Relaxed structures: P4/nmm AgLaOS(001) on Fd-3m Ge(100)

1 cell of AgLaOS(001) on 1 of Ge(100), with [010] along [011]; the film is strained by −1.3% and −1.3% in the plane and +1.7% along its normal. The learned potential PET-MAD placed the film on the substrate, for up to three pairs of terminations. DFT then relaxed up to 6 Å on each side of the interface, with the rest of the substrate held and the rest of the film rigid, and the same atoms of each slab alone.

The interface (4 Ag, 16 Ge, 2 H, 4 La, 4 O and 4 S atoms), relaxed in r2SCAN+rVV10:
34
Lattice="4.0008 0 0 0 4.0008 0 0 0 56" pbc="T T F"
H 1.194 2.016 7.294
H 2.812 2.007 7.299
Ge 0.005 2.009 8.238
Ge 0.003 0.008 9.616
Ge 2.004 0.005 11.025
Ge 2.001 2.005 12.446
Ge 0 2 13.863
Ge 0 0 15.277
Ge 2 0 16.692
Ge 2 2 18.106
Ge 0 2 19.52
Ge 0 0 20.935
Ge 2 0 22.349
Ge 2 2 23.764
Ge 0 2.001 25.189
Ge 0 0.001 26.614
Ge 2 0 28.042
Ge 2.001 2 29.449
Ag 0 2.016 31.014
S 2 2.032 32.585
La 4 0.03 34.169
O 1.999 0.03 35.437
O 4 2.031 35.412
La 1.999 2.031 36.679
S 3.999 0.031 38.235
Ag 1.998 0.031 40
Ag 0.001 2.032 40.002
S 2 2.031 41.766
La 4 0.03 43.324
O 2 0.03 44.599
O 0 2.031 44.579
La 1.999 2.03 45.819
S 0 0.041 47.467
Ag 2.001 3.989 48.717

The strained slab of P4/nmm AgLaOS(001) alone (4 Ag, 4 La, 4 O and 4 S atoms), relaxed in r2SCAN+rVV10:
16
Lattice="4.0008 0 0 0 4.0008 0 0 0 30.72" pbc="T T F"
Ag 0 2.017 6.645
S 2.001 2.037 7.892
La 3.998 0.033 9.53
O 1.999 0.033 10.792
O 3.999 2.034 10.771
La 1.998 2.034 12.039
S 3.998 0.034 13.595
Ag 1.997 0.034 15.36
Ag 0 2.035 15.362
S 1.999 2.034 17.126
La 3.999 0.033 18.684
O 4 2.034 19.939
O 1.999 0.033 19.959
La 1.998 2.033 21.178
S 4 0.043 22.827
Ag 2 3.992 24.077
